Relaxed surfaces of Ba3InCrO6 (R-3c)

Miller indices refer to the conventional cell with roughly a = 10.2 Å, c = 11.6 Å. A slab's termination, or an adsorbate's site, needn't be the most stable one. Unless it was free, the lattice is the bulk crystal's, which may come from another functional.

A (22-43) slab (30 Ba, 10 Cr, 10 In and 60 O atoms, net moment 2 μB), relaxed in r2SCAN with the first 42 atoms held:
110
Lattice="9.6117 0 0 4.1603 16.8719 0 0 0 25.8744" pbc="T T F"
Ba 4.734 1.53 10.997
O 9.081 4.281 10.973
O 10.113 15.861 11.019
In 1.596 3.621 11.081
Cr 8.321 15.111 11.612
In 10.885 9.728 12.142
Ba 7.747 11.82 12.226
O 6.528 14.36 12.204
O 3.4 9.068 12.25
O 2.045 5.285 12.495
O 12.022 11.614 12.485
Ba 1.596 0.22 12.63
O 4.942 6.05 12.615
Ba 9.217 6.38 12.63
O 8.759 9.213 12.569
Ba 8.069 2.311 12.714
O 2.733 2.641 12.729
Cr 3.838 4.345 12.672
Ba 6.079 8.471 12.714
O 5.63 3.406 12.849
O 12.688 16.35 12.776
O 9.425 13.948 12.859
O 5.307 11.203 13.14
Ba 4.089 13.743 13.118
O 8.436 16.495 13.094
In 10.562 15.835 13.202
Cr 3.515 10.452 13.733
In 6.079 5.07 14.263
Ba 2.941 7.161 14.347
O 11.334 9.701 14.325
O 8.205 4.409 14.371
O 6.851 0.627 14.616
O 7.216 6.956 14.606
O 9.748 1.391 14.736
O 3.953 4.554 14.69
Ba 4.412 1.721 14.751
Ba 1.273 3.813 14.835
Ba 10.562 12.433 14.751
Ba 7.424 14.525 14.835
Cr 12.804 16.559 14.793
O 7.883 11.692 14.896
O 11.699 14.855 14.85
Ba 3.417 4.831 7.93
O 5.02 1.283 8.098
In 6.844 2.156 8.096
O 1.991 6.756 8.118
O 8.806 1.412 8.159
O 7.808 3.963 8.334
Ba 11.503 9.251 8.347
Ba 1.64 0.884 8.39
O 8.223 8.738 8.51
Ba 7.734 11.383 8.546
O 11.74 14.605 8.493
O 4.857 15.29 8.536
Ba 9.344 15.614 8.494
O 12.575 12.08 8.555
Ba 9.272 6.114 8.698
O 5.33 6.263 8.745
Cr 3.672 13.681 8.674
O 5.623 12.719 8.833
O 1.191 3.568 8.928
In 6.218 8.119 9.079
O 4.311 8.972 9.089
Cr 9.006 2.886 9.525
In 6.12 14.391 9.997
O 8.265 13.732 10.079
Ba 12.556 16.487 10.128
O 7.195 2.13 10.253
O 7.273 16.288 10.309
O 9.717 10.671 10.383
Ba 6.402 4.853 10.53
Cr 8.605 8.982 10.539
O 6.877 9.992 10.483
Ba 4.439 11.041 10.505
O 3.83 13.877 10.541
Ba 3.234 6.968 10.596
Ba 10.83 13.022 10.588
O 3.721 4.126 10.651
O 7.5 7.311 10.725
O 10.42 8.09 10.705
O 0.517 1.698 10.76
O 4.958 15.597 14.959
O 10.111 6.505 15.149
O 4.549 9.266 15.07
Ba 8.894 9.114 15.237
O 3.591 11.834 15.331
In 5.745 11.161 15.371
Cr 8.301 5.781 15.817
In 1.228 0.437 16.324
O 6.48 5.072 16.43
O 6.245 12.883 16.597
Ba 7.836 2.606 16.681
Cr 8.146 11.929 16.744
O 9.128 13.636 16.652
O 7.404 16.629 16.657
O 2.358 2.241 16.848
Ba 2.46 9.912 16.843
Ba 4.119 13.985 16.824
O 6.957 10.214 16.864
O 9.835 10.958 16.88
Ba 10.254 15.791 16.892
O 12.998 16.735 16.861
O 9.471 4.608 16.998
Ba 6.093 7.922 16.981
O 8.519 7.212 17.234
Ba 4.19 4.527 17.298
In 10.443 6.435 17.291
O 2.799 6.965 17.311
O 5.387 2.081 17.537
Cr 3.741 1.29 17.711

A (01-11) slab (30 Ba, 10 Cr, 10 In and 60 O atoms), relaxed in r2SCAN with the first 39 atoms held:
110
Lattice="10.2368 0 0 -5.1184 14.4175 0 0 0 27.276" pbc="T T F"
O 6.047 3.731 11.488
Ba -3.25 10.389 11.664
O 0.646 13.202 11.667
O 1.575 1.107 11.771
Cr 0 11.309 12.024
O 3.544 7.094 12.278
O -0.646 9.417 12.381
Ba 3.25 12.23 12.385
In 0 2.445 12.607
Ba 3.737 2.445 12.607
O -0.929 4.471 12.561
O 9.308 0.419 12.653
Ba -1.869 7.078 12.829
O 4.473 9.891 12.833
O -1.575 12.213 12.936
Cr 5.118 7.998 13.189
O 1.575 3.783 13.443
O 5.764 6.105 13.546
Ba 1.869 8.918 13.55
O 6.047 1.159 13.726
O 0.929 11.525 13.818
Ba -3.737 13.551 13.772
In 0 13.551 13.772
Ba 6.987 3.766 13.994
O 0.646 6.579 13.998
O 6.693 8.902 14.101
Cr 0 4.686 14.355
O 3.544 0.471 14.608
O -0.646 2.794 14.712
Ba 3.25 5.607 14.715
Ba -1.381 10.239 14.937
In 5.118 10.239 14.937
O 4.19 12.265 14.891
O 4.19 8.214 14.983
Ba 8.368 0.455 15.159
O 4.473 3.268 15.163
O -1.575 5.59 15.266
Cr 5.118 1.375 15.52
O -3.544 11.577 15.773
In 5.067 1.442 7.849
O 1.355 14.33 7.847
O 4.068 3.407 8.019
Ba 8.647 0.913 8.053
Ba 3.336 5.67 8.167
O -0.672 8.482 8.357
O 3.527 11.13 8.627
O 0.751 5.022 8.723
O 6.67 2.667 8.824
Cr 0.148 6.798 8.832
Ba 7.116 8.067 8.867
Ba 1.369 12.132 8.938
O -4.255 14.214 9.045
In 5.148 12.2 9.236
Ba 1.865 2.428 9.272
O 6.155 10.314 9.312
O 5.685 5.55 9.357
O 1.632 7.648 9.545
Cr 5.098 3.537 9.69
Ba 8.282 4.318 10.003
O 4.388 1.639 10.054
O 3.515 13.725 10.062
Ba 3.727 9.126 10.193
In 0.007 9.165 10.243
O -0.957 6.852 10.343
O -0.876 11.138 10.28
O -0.635 2.064 10.439
Ba -1.893 13.58 10.399
O 3.505 4.423 10.602
Cr -0.025 0.157 10.875
Ba 6.899 1.048 11.144
O 1.593 10.339 11.193
O -4.471 12.721 11.313
In 5.127 5.79 11.421
O 6.074 7.81 11.41
Ba 1.407 5.681 11.498
Ba 1.846 2.256 15.777
O 0.635 13.887 15.901
Ba 6.515 6.997 16.029
O 1.048 4.808 16.095
O -4.515 14.353 16.208
In -0.019 6.658 16.327
Ba 1.909 11.686 16.321
O 6.697 2.256 16.46
O 0.826 8.697 16.652
Cr 5.067 12.539 16.659
O 4.469 10.581 17.033
Ba -1.957 13.57 17.07
O -1.798 8.504 17.172
O 4.241 1.499 17.297
In 5.122 3.45 17.324
O 4.002 5.962 17.276
Ba 8.849 3.581 17.405
O 3.453 13.386 17.426
O -0.672 11.1 17.485
Ba 3.346 8.392 17.568
Cr -0.389 9.405 17.877
O 6.659 5.089 17.976
O 0.993 2.227 18.198
In -0.053 0.401 18.329
O -0.237 5.993 18.328
Ba 6.581 0.388 18.448
Ba -3.604 10.411 18.375
O -4.19 12.904 18.437
Ba 1.899 4.414 18.716
Cr 5.158 5.863 18.709
O 5.676 7.727 18.797
O 8.561 1.492 18.972
O 4.433 4.165 19.173
Ba -2.011 7.018 19.517
O -0.407 9.079 19.525

A (01-12) slab (18 Ba, 6 Cr, 6 In and 36 O atoms), relaxed in r2SCAN:
66
Lattice="7.021 0 0 0 10.2368 0 0 0 30.1564" pbc="T T F"
In 4.799 0.043 7.876
Ba 4.064 6.531 8.008
O 6.556 1.007 8.786
O 3.255 4.221 8.76
O 2.146 6.681 9.292
O 5.531 8.722 9.301
Ba 1.883 1.836 9.528
Ba 5.421 3.255 9.745
O 4.231 0.719 9.994
O 0.847 4.392 10.181
Cr 2.535 5.027 10.229
Cr 6.138 10.231 10.291
O 4.571 5.792 10.528
Ba 6.953 7.006 10.736
O 0.979 9.656 10.655
Ba 3.299 8.434 10.935
O 3.219 3.501 11.447
O 6.649 1.572 11.478
O 2.298 5.988 11.995
O 5.715 9.384 12.021
In 4.208 5.119 12.634
In 0.649 0.022 12.709
Ba 4.147 1.393 12.71
Ba 0.689 3.726 12.746
O 6.116 6.035 13.293
O 2.58 9.306 13.332
O 1.64 1.579 13.943
O 5.16 3.54 13.929
Ba 1.426 6.971 14.384
Ba 4.949 8.354 14.393
O 3.794 5.763 14.741
O 0.274 9.593 14.771
Cr 2.185 0 15.078
Cr 5.695 5.118 15.078
O 4.096 0.644 15.385
O 0.576 4.474 15.415
Ba 6.442 1.883 15.764
Ba 2.944 3.266 15.773
O 6.231 6.696 16.227
O 2.73 8.658 16.213
O 1.79 0.931 16.824
O 5.275 4.201 16.863
Ba 3.681 6.51 17.41
Ba 0.223 8.844 17.446
In 3.721 10.214 17.447
In 0.162 5.117 17.522
O 5.676 0.853 18.136
O 2.072 4.248 18.162
O 1.151 6.736 18.71
O 4.742 8.665 18.678
Ba 1.071 1.803 19.221
Ba 4.438 3.23 19.421
O 3.391 0.58 19.501
O 6.82 4.445 19.628
Cr 5.253 0.006 19.865
Cr 1.835 5.209 19.928
O 3.523 5.845 19.975
O 0.139 9.518 20.162
Ba 5.97 6.982 20.412
Ba 2.487 8.4 20.628
O 5.86 1.515 20.855
O 2.224 3.556 20.864
O 1.115 6.016 21.396
O 4.835 9.23 21.37
Ba 0.306 3.706 22.148
In 6.591 10.194 22.281
